Relaxed structures: amorphous Ge20Sb5S46Te29

A learned potential made each cell by melting and quenching, and DFT then relaxed it at 0 K.

A cell of the glass, with its volume free (Ge20S46Sb4Te29), relaxed in r2SCAN+rVV10:
99
Lattice="14.3906 0 0 0 14.3906 0 0 0 14.3906" pbc="T T T"
S 11.214 1.083 0.332
S 1.906 9.537 0.424
S 8.144 3.297 0.51
S 13.519 4.057 0.532
S 10.801 6.75 0.48
Te 8.335 11.017 0.627
S 2.376 2.216 0.696
Ge 2.304 11.745 0.682
S 2.479 6.066 0.991
Ge 6.398 4.54 1.07
Te 4.702 12.618 1.341
Ge 12.392 2.477 1.645
Ge 12.131 5.415 1.671
S 7.456 6.392 1.696
Ge 3.016 4.063 1.82
Ge 6.069 8.153 1.917
S 10.293 11.653 1.854
S 0.724 12.346 2.148
S 7.365 9.818 2.605
Ge 1.384 1.815 2.682
S 5.076 3.843 2.728
S 13.696 1.042 2.78
S 11.022 3.803 2.794
S 13.334 6.697 3.03
S 1.644 3.843 3.562
S 4.593 7.808 3.597
Te 11.723 8.399 3.574
S 10.446 0.528 3.711
Ge 9.607 12.838 3.675
S 2.714 0.391 3.753
S 1.003 9.275 3.843
S 7.353 12.963 3.833
Ge 1.538 11.428 4.01
S 3.798 11.564 4.093
Te 6.957 0.829 4.566
Ge 4.6 9.626 4.955
S 10.439 11.323 5.137
Te 8.248 7.004 5.257
S 1.969 6.244 5.532
Ge 1.493 0.142 5.609
S 0.461 12.501 5.628
Ge 1.436 8.401 5.847
Ge 10.323 1.028 5.903
S 0.105 1.845 5.931
Te 7.908 4.292 5.855
Te 10.883 7.532 6.003
Te 6.827 10.407 6.05
S 11.09 3.117 6.217
Te 5.16 4.304 6.449
S 8.191 0.754 6.618
S 3.346 9.173 6.755
S 11.753 14.114 6.955
S 14.138 8.594 7.246
Ge 10.664 12.2 7.206
S 2.864 0.314 7.313
Te 2.098 5.752 7.888
Te 7.196 8.296 7.859
S 5.33 2.511 8.023
Sb 1.27 2.091 8.145
Te 13.768 6.156 8.151
S 8.716 12.225 8.306
Te 4.387 11.683 8.379
Ge 11.346 3.301 8.472
Te 12.535 11.124 8.701
S 10.506 5.358 8.928
S 0.033 0.118 8.993
S 13.42 3.639 9.144
Te 8.103 5.336 9.213
Te 1.799 11.593 9.307
S 10.647 1.545 9.654
Te 5.389 13.764 9.816
Sb 9.231 10.606 10.13
Ge 12.678 0.679 10.219
Sb 5.342 3.59 10.241
Te 6.659 9.574 10.453
Te 2.071 9.227 10.697
Sb 13.071 8.261 11.021
Te 12.209 12.621 11.118
Te 3.193 2.009 11.165
Te 7.417 1.983 11.297
S 10.641 7.81 11.504
S 3.004 6.209 11.644
Te 1.565 4.268 11.666
Te 7.602 6.313 11.81
S 13.518 1.785 12.007
Te 9.026 12.71 12.05
Te 6.129 12.4 12.185
S 10.655 4 12.366
S 13.507 6.218 12.377
Ge 8.422 3.977 12.724
Ge 11.309 6.102 12.789
Ge 1.034 10.231 12.878
S 13.243 9.834 12.976
S 1.63 12.421 13.03
S 5.102 4.409 13.64
Te 13.171 0.131 13.704
Ge 3.928 6.31 13.703
Te 5.278 0.089 13.825
Te 5.262 8.55 13.859

A cell of the glass, with its volume free (Ge20S46Sb6Te29), relaxed in r2SCAN+rVV10:
101
Lattice="14.5086 0 0 0 14.5086 0 0 0 14.5086" pbc="T T T"
Ge 3.488 5.563 0.136
S 3.173 7.785 0.137
S 12.726 9.608 0.106
Te 1.116 11.26 0.142
S 7.841 2.138 0.378
Te 11.533 2.309 0.38
Te 3.485 12.624 0.374
Ge 2.703 0.617 0.451
Ge 6.082 0.82 0.772
S 5.561 5.115 0.832
S 1.858 4.315 1.02
S 13.394 6.235 1.415
S 0.734 0.94 1.471
S 8.928 13.056 1.465
S 4.232 1.763 1.631
S 9.419 8.535 1.654
Ge 11.387 9.376 1.909
Te 11.934 0.113 1.992
Ge 3.231 8.229 2.311
Te 6.6 13.342 2.321
S 4.985 9.526 2.717
Te 1.008 9.56 2.814
Ge 5.434 5.607 3.009
S 7.235 6.932 3.154
S 11.634 11.214 3.231
Te 12.449 7.395 3.323
Ge 9.616 12.184 3.395
S 3.385 6.362 3.544
Te 1.313 0.882 3.83
S 7.874 10.855 3.793
Te 1.544 12.455 3.862
S 5.594 3.674 4.097
S 10.015 4.663 4.115
Te 13.036 0.687 4.388
Ge 8.619 6.286 4.774
Te 4.162 12.548 4.828
Ge 4.553 9.929 4.905
S 9.787 13.829 4.928
S 13.458 4.467 5.026
Te 0.454 7.947 5.085
S 9.787 8.119 5.37
Ge 8.257 9.751 5.667
Ge 11.379 4.375 5.903
S 2.231 4.227 6.122
S 7.579 2.009 6.222
Ge 6.437 3.939 6.157
S 6.198 9.175 6.3
S 4.009 1.105 6.436
Te 2.82 8.83 6.454
S 7.616 5.748 6.649
Ge 0.162 3.673 6.725
S 6.523 13.075 6.742
Ge 8.772 13.033 6.753
S 11.073 2.452 6.907
Te 13.209 12.078 7.144
Ge 6.068 0.734 7.242
S 0.19 1.482 7.185
S 9.398 10.928 7.196
Ge 3.413 2.971 7.545
S 11.167 5.812 7.587
S 5.173 4.239 7.959
Sb 12.837 9.398 7.996
S 9.464 14.407 8.351
Te 2.847 12.537 8.599
S 14.254 4.506 8.75
Sb 11.086 3.785 9.057
S 0.488 8.99 9.114
S 8.653 3.669 9.269
Te 0.071 12.842 9.383
S 6.038 0.93 9.451
Sb 0.343 2.239 9.586
S 2.783 2.537 9.64
Te 4.101 9.18 9.636
Ge 7.861 14.214 9.96
Te 7.16 11.778 10.352
Te 11.449 9.925 10.477
Te 11.518 12.799 10.621
Te 7.941 7.343 10.674
Te 11.252 6.69 10.822
Te 5.143 7.014 10.94
Te 3.13 12.927 11.282
Te 0.162 9.819 11.392
Sb 8.594 4.668 11.471
S 8.918 0.731 11.683
S 6.353 3.625 11.866
Te 3.049 10.218 12.019
Te 0.173 7.057 12.241
S 14.234 4.039 12.419
S 3.254 4.911 12.537
Ge 7.225 1.793 12.743
Te 13.092 1.195 12.918
S 2.284 1.494 12.949
S 5.637 0.264 13.131
S 9.666 10.316 13.118
Sb 7.765 11.901 13.119
S 10.92 6.693 13.231
Te 12.304 13.038 13.259
Ge 1.622 3.613 13.396
S 6.307 10.03 13.746
Sb 8.262 8.437 13.786
Ge 12.897 7.429 14.083

A cell of the glass, with its volume free (Ge20S46Sb4Te29), relaxed in r2SCAN+rVV10:
99
Lattice="14.5057 0 0 0 14.5057 0 0 0 14.5057" pbc="T T T"
S 6.036 6.216 0.234
Sb 5.316 8.553 0.238
Te 1.815 7.523 0.471
Te 4.623 12.288 1.065
Te 14.284 5.82 1.313
S 7.207 9.837 1.286
S 14.058 10.911 1.437
Te 4.034 0.42 1.511
Ge 8.807 8.338 1.6
S 10.442 0.327 1.937
Te 13.878 13.387 1.979
Sb 7.985 0.647 2.228
S 10.634 9.494 2.232
S 7.782 12.758 2.807
Te 13.247 1.965 2.905
S 11.225 5.88 2.876
Ge 2.523 7.948 2.937
S 4.709 7.723 3.078
S 7.872 7.124 3.258
Te 6.574 4.302 3.566
Ge 11.601 7.992 3.563
Te 1.337 2.588 3.666
S 2.139 10.027 3.653
Te 2.508 0.114 3.818
S 13.672 8.688 3.836
Sb 4.622 10.169 4.052
S 1.759 6.296 4.26
Ge 9.572 6.217 4.383
Te 5.226 2.24 4.662
Te 14.174 12.815 4.686
Ge 6.988 12.53 4.888
S 7.503 10.317 5.129
S 4.851 12.875 5.117
Ge 0.038 7.246 5.33
Te 11.993 1.751 5.372
Te 11.674 13.503 5.51
S 10.598 7.816 5.555
Te 8.564 4.305 5.735
S 13.606 5.325 5.959
S 8.364 13.734 6.242
S 4.257 9.378 6.394
S 0.672 8.663 6.906
Ge 6.335 9.77 7.012
Te 4.422 3.203 7.205
S 9.859 10.56 7.337
Te 1.368 0.335 7.643
Te 5.947 6.083 7.643
Te 2.736 12.464 7.743
Te 6.28 1.242 7.853
Ge 8.458 12.216 7.886
Ge 12.779 5.226 8.076
S 2.161 5.326 8.13
Te 10.214 5.541 8.122
S 7.238 8.107 8.18
S 10.324 1.608 8.271
S 6.402 11.542 8.396
S 13.665 3.217 8.571
Ge 1.114 7.24 8.56
Ge 3.872 6.319 9.293
Ge 9.239 3.299 9.536
S 13.63 6.791 9.507
Ge 10.407 10.851 9.473
Ge 12.011 2.095 9.626
Te 2.712 1.675 9.72
S 2.702 8.197 9.803
S 9.44 12.849 9.782
S 12.575 10.779 9.857
Te 1.437 11.676 10.047
S 13.113 0.251 10.313
Te 5.561 0.727 10.496
S 9.401 9.355 10.862
Sb 6.223 4.111 10.971
S 10.866 7.919 10.967
S 10.98 3.287 11.141
S 7.982 1.084 11.208
S 4.206 5.482 11.337
S 8.11 5.635 11.504
Te 3.724 11.806 11.584
Ge 12.284 9.495 11.689
Te 0.511 4.725 11.932
Te 1.948 0.803 12.327
Ge 12.554 14.441 12.439
S 6.361 8.713 12.452
S 14.293 9.348 12.657
S 10.43 13.979 12.912
S 14.148 12.961 13.048
Ge 7.468 6.937 13.177
Ge 7.602 1.841 13.273
S 5.868 3.206 13.297
S 11.226 10.641 13.297
Te 12.868 5.474 13.536
Te 2.075 3.223 13.586
S 12.795 1.652 13.875
Ge 13.332 11.026 13.879
Te 2.557 11.299 14.053
S 9.317 2.922 14.207
S 9.428 7.281 14.246
Ge 10.673 1.142 14.391
S 7.299 14.476 14.451

A cell of the glass, with its volume free (Ge20S46Sb6Te29), relaxed in r2SCAN+rVV10:
101
Lattice="14.4894 0 0 0 14.4894 0 0 0 14.4894" pbc="T T T"
Te 0.495 11.087 0.028
Te 1.126 3.314 0.054
Te 5.087 1.517 0.26
Te 5.977 5.792 0.307
Te 14.062 7.949 0.497
Te 6.768 9.927 0.521
Ge 9.855 3.642 0.84
Te 7.295 12.596 0.999
S 12.03 3.317 1.064
Te 3.989 13.536 1.176
Te 2.822 10.147 1.251
Sb 2.098 5.562 1.45
Te 11.524 13.95 1.384
Te 10.371 9.799 1.788
Te 14.107 0.672 2.327
S 8.543 3.599 2.628
S 3.734 4.197 2.644
Sb 7.845 1.212 2.652
S 5.153 7.519 2.809
Ge 12.597 4.207 3.087
Te 11.802 11.668 3.086
S 11.616 6.235 3.16
Te 13.516 7.688 3.199
S 0.246 4.052 3.258
Te 0.711 12.778 3.525
S 5.957 10.84 3.789
Te 3.133 14.057 3.803
Te 2.006 9.882 3.883
S 5.796 1.619 4.001
S 8.346 7.928 4.073
Sb 4.002 5.932 4.37
Ge 6.242 8.686 4.405
Ge 13.071 1.327 4.622
S 11.539 2.934 4.631
S 8.899 0.524 4.859
S 6.144 5.23 5.424
Sb 4.15 11.117 5.437
S 12.31 13.967 5.701
Ge 6.962 1.004 5.805
S 11.273 8.649 5.93
S 0.323 1.687 5.981
Ge 9.325 7.572 6.045
S 3.39 3.021 6.171
S 8.95 11.479 6.247
S 9.572 5.357 6.27
S 13.261 5.507 6.633
Te 4.97 8.627 6.616
S 6.034 13.687 6.793
Ge 5.349 3.825 6.951
Ge 14.121 14.308 6.976
S 1.956 6.246 7.05
S 1.336 12.857 7.184
S 7.081 2.526 7.452
Ge 11.311 5.275 7.675
Ge 7.965 12.939 7.666
Ge 2.528 4.233 7.86
S 8.248 8.212 7.872
S 14.081 8.813 8.042
Te 9.876 0.143 8.086
Ge 0.031 6.613 8.107
Ge 11.873 8.576 8.086
Ge 9.033 10.285 8.122
S 11.483 3.153 8.355
S 0.82 3.128 8.757
S 4.488 4.568 8.924
S 2.734 8.724 9.015
S 13.568 14.345 9.146
S 11.019 10.311 9.174
S 4.182 11.856 9.24
S 11.186 6.803 9.284
S 7.682 11.537 9.393
Ge 1.033 13.27 9.379
S 5.905 8.166 9.988
S 2.372 0.264 10.346
S 0.201 6.343 10.32
Ge 2.788 10.497 10.342
S 5.869 0.579 10.436
Ge 10.802 2.988 10.474
S 8.987 4.332 10.635
S 0.776 11.433 10.607
Ge 0.43 4.139 10.725
Ge 4.259 13.603 10.654
Te 9.919 0.527 10.821
Sb 3.748 7.464 10.939
Te 7.617 7.507 11.517
Te 12.791 3.452 12.129
Te 2.477 3.525 12.18
S 3.336 9.519 12.265
Te 12.275 11.75 12.552
S 4.81 12.666 12.629
Te 8.355 9.86 12.687
Ge 8.395 4.07 12.762
S 6.189 4.191 12.844
Te 13.107 14.291 12.801
Sb 6.585 14.381 12.818
S 9.249 2.186 13.693
Te 9.786 12.591 13.838
Te 11.479 8.615 14.045
Te 1.209 13.849 13.998
S 9.351 5.518 14.184
S 3.804 6.484 14.206

A cell of the glass, with its volume free (Ge20S46Sb4Te29), relaxed in r2SCAN+rVV10:
99
Lattice="14.6311 0 0 0 14.6311 0 0 0 14.6311" pbc="T T T"
Ge 4.257 0.772 0.087
S 2.021 0.938 0.09
S 5.202 8.897 0.145
S 8.74 8.477 0.163
S 10.323 12.274 0.361
S 13.75 11.017 0.487
Te 12.933 3.676 0.865
S 13.16 14.432 1.158
Sb 3.354 3.817 1.428
S 4.319 6.073 1.466
Te 4.035 11.663 1.534
Te 5.062 14.492 2.393
Te 11.327 4.941 2.7
S 1.09 7.051 2.9
Te 7.408 10.931 2.886
Te 6.36 2.358 3.011
Te 13.517 8.018 3.04
Te 1.574 12.321 3.015
Te 8.116 13.577 3.073
Te 13.402 13.674 3.596
Te 9.822 2.971 3.994
Te 14.158 1.691 4.315
Te 9.224 7.403 4.368
Te 2.269 1.41 4.501
Te 9.681 10.345 4.566
Te 13.889 10.265 4.626
Te 10.286 13.234 4.756
S 3.669 5.657 4.924
Ge 1.543 6.399 4.979
S 5.38 8.909 5.204
Te 2.419 13.45 5.381
Te 6.844 1.263 5.514
Te 14.313 4.733 5.679
Te 7.246 5.133 6.089
Ge 4.015 7.444 6.23
Te 11.199 7.111 6.282
S 1.9 8.149 6.343
S 6.749 12.153 6.436
Te 11.887 9.733 6.63
Te 10.371 3.309 6.662
Te 13.956 13.084 6.74
S 12.049 1.551 6.989
Ge 6.06 10.096 6.991
Te 5.571 3.08 7.105
S 4.168 10.463 8.128
Sb 8.601 12.271 8.075
S 8.82 0.081 8.209
Ge 14.543 5.153 8.241
Ge 6.733 6.578 8.172
Te 8.027 8.81 8.151
S 4.532 6.919 8.327
S 12.035 12.852 8.354
Ge 11.064 0.224 8.494
S 14.283 7.372 8.543
S 1.049 1.073 8.638
S 1.891 4.477 9.04
S 4.219 14.073 9.087
S 12.817 4.41 9.402
Sb 1.812 13.494 9.351
Ge 4.97 12.036 9.504
S 7.098 5.284 9.973
S 7.094 11.989 10.023
Ge 1.526 2.594 10.208
S 11.487 1.383 10.39
Sb 12.946 6.704 10.504
Te 1.311 9.874 11.1
S 4.175 11.153 11.422
S 3.354 2.519 11.504
S 6.827 8.727 11.498
S 13.573 9.588 11.535
S 9.291 13.408 11.537
Ge 7.508 6.632 11.696
S 9.752 6.577 11.791
S 1.58 13.836 11.787
S 0.004 2.472 11.864
S 0.206 5.952 11.869
S 10.329 10.128 11.877
Ge 11.032 0.049 12.104
S 3.596 6.672 12.228
Ge 1.569 7.625 12.41
S 12.823 13.367 12.433
Ge 3.373 12.852 12.629
S 5.092 14.201 13.041
Ge 1.824 2.567 13.143
Ge 9.38 11.782 13.052
Ge 10.208 8.299 13.155
Te 11.118 3.456 13.478
S 6.708 5.645 13.531
Ge 7.037 9.349 13.634
S 7.222 11.551 13.6
S 10.247 1.237 13.826
Ge 13.651 9.235 13.774
Ge 4.853 6.786 14.063
S 12.081 7.676 14.186
S 1.715 4.429 14.34
S 2.46 11.749 14.346
S 5.071 2.84 14.534
S 0.919 8.265 14.464
Ge 12.469 12.755 14.534

A cell of the glass, with its volume free (Ge20S46Sb6Te29), relaxed in r2SCAN+rVV10:
101
Lattice="14.5031 0 0 0 14.5031 0 0 0 14.5031" pbc="T T T"
Sb 11.639 5.063 0.476
Ge 13.476 10.495 0.517
Ge 3.843 1.872 0.668
S 7.374 13.004 0.671
S 6.253 6.195 0.782
S 2.966 7.339 0.995
S 14.402 8.54 0.951
Ge 5.464 14.051 0.97
S 11.309 10.509 1.124
S 5.498 9.863 1.17
Ge 10.826 8.335 1.447
S 0.054 12.244 1.463
S 11.383 2.005 1.59
Sb 1.8 4.101 1.623
Ge 3.602 11.116 1.657
S 5.793 1.589 1.766
S 9.512 4.682 1.814
S 2.142 1.696 2.112
Ge 8.052 6.322 2.109
S 8.71 8.467 2.211
Ge 4.576 6.426 2.269
S 4.153 13.049 2.53
S 11.846 7.227 3.128
Ge 13.849 8.211 3.082
S 3.689 4.674 3.261
S 2.526 10.06 3.275
Ge 0.702 11.365 3.418
Ge 10.517 1.51 3.589
S 8.351 1.174 3.656
S 1.068 6.991 3.7
Te 9.69 12.127 3.829
S 4.977 7.923 3.926
S 7.451 5.304 4.007
S 14.368 3.628 4.185
S 13.608 10.09 4.303
Te 11.778 13.831 4.383
S 1.167 13.049 4.789
S 10.76 3.145 5.103
Ge 0.126 5.551 5.14
Ge 6.254 6.693 5.238
Te 2.107 2.236 5.41
Te 4.852 1.551 5.704
Sb 8.412 2.763 5.697
Te 5.198 13.339 5.882
S 12.834 6.608 6.032
Te 8.556 11.872 6.285
S 7.556 7.976 6.52
S 5.516 5.319 6.849
S 2.6 10.22 6.818
Te 10.925 10.484 6.835
Sb 0.745 11.862 6.917
S 1.44 5.69 6.991
S 9.108 4.771 7.738
Ge 7.396 6.157 7.833
Ge 14.151 6.721 7.831
Te 11.624 0.376 7.949
Te 8.807 0.894 7.864
Te 0.793 1.752 7.89
Te 12.764 3.489 8.25
Te 10.412 8.439 8.522
Te 2.122 13.722 8.607
Ge 2.079 9.158 8.7
Te 5.02 13.205 8.658
S 14.39 8.752 8.786
Te 5.96 1.665 8.917
S 3.508 7.476 9.029
S 13.192 5.589 9.465
S 6.236 9.498 9.543
S 7.797 12.638 9.598
Te 11.975 12.103 9.917
Te 8.05 3.753 10.132
Te 2.58 4.1 10.298
Te 11.618 1.772 10.418
Te 7.242 6.438 10.391
S 2.658 10.373 10.532
Ge 4.342 8.916 10.554
Te 11.304 9.506 10.929
Ge 7.148 11.037 10.936
Te 6.942 0.558 11.355
Sb 0.535 1.39 11.423
S 2.963 1.98 11.395
S 0.807 13.527 12.135
Te 1.651 5.859 12.219
Ge 13.255 12.613 12.225
S 5.452 11.655 12.309
Te 13.679 4.663 12.44
Te 9.944 0.103 12.472
S 4.809 7.84 12.482
Te 6.724 3.047 12.637
Te 8.915 10.07 12.665
S 13.861 10.511 12.845
S 10.568 3.846 13.097
S 4.06 0.065 13.819
Te 14.228 2.437 13.961
S 10.916 7.245 14.028
Ge 6.827 11.112 14.03
S 2.683 10.734 14.138
Ge 3.953 8.888 14.237
Te 12.004 13.749 14.195
S 3.521 3.831 14.286
Sb 9.287 2.273 14.499
